Relaxed crystal structures

Au5Zn8 (I-43m), relaxed in r2SCAN:
{"group": "I-43m", "cell": {"a": 9.304}, "sites": [["Au", "8c", 0.1894, 0.1894, 0.1894], ["Au", "12e", 0.3517, 0, 0], ["Zn", "8c", 0.3936, 0.3936, 0.3936], ["Zn", "24g", 0.1836, 0.1836, 0.4735]]}

Au5Hg8 (I-43m), relaxed in r2SCAN:
{"group": "I-43m", "cell": {"a": 10.227}, "sites": [["Au", "8c", 0.1654, 0.1654, 0.1654], ["Au", "12e", 0.3622, 0, 0], ["Hg", "8c", 0.3844, 0.3844, 0.3844], ["Hg", "24g", 0.1848, 0.1848, 0.4617]]}

Au4Hg9 (I-43m), relaxed in r2SCAN:
{"group": "I-43m", "cell": {"a": 10.492}, "sites": [["Au", "8c", 0.1604, 0.1604, 0.1604], ["Hg", "12e", 0.3617, 0, 0], ["Au", "8c", 0.3984, 0.3984, 0.3984], ["Hg", "24g", 0.1988, 0.1988, 0.4372]]}

Cu5Zn8 (I-43m), relaxed in PBEsol:
{"group": "I-43m", "cell": {"a": 8.702}, "sites": [["Cu", "8c", 0.1725, 0.1725, 0.1725], ["Cu", "12e", 0.3561, 0, 0], ["Zn", "8c", 0.3906, 0.3906, 0.3906], ["Zn", "24g", 0.1866, 0.1866, 0.4657]]}
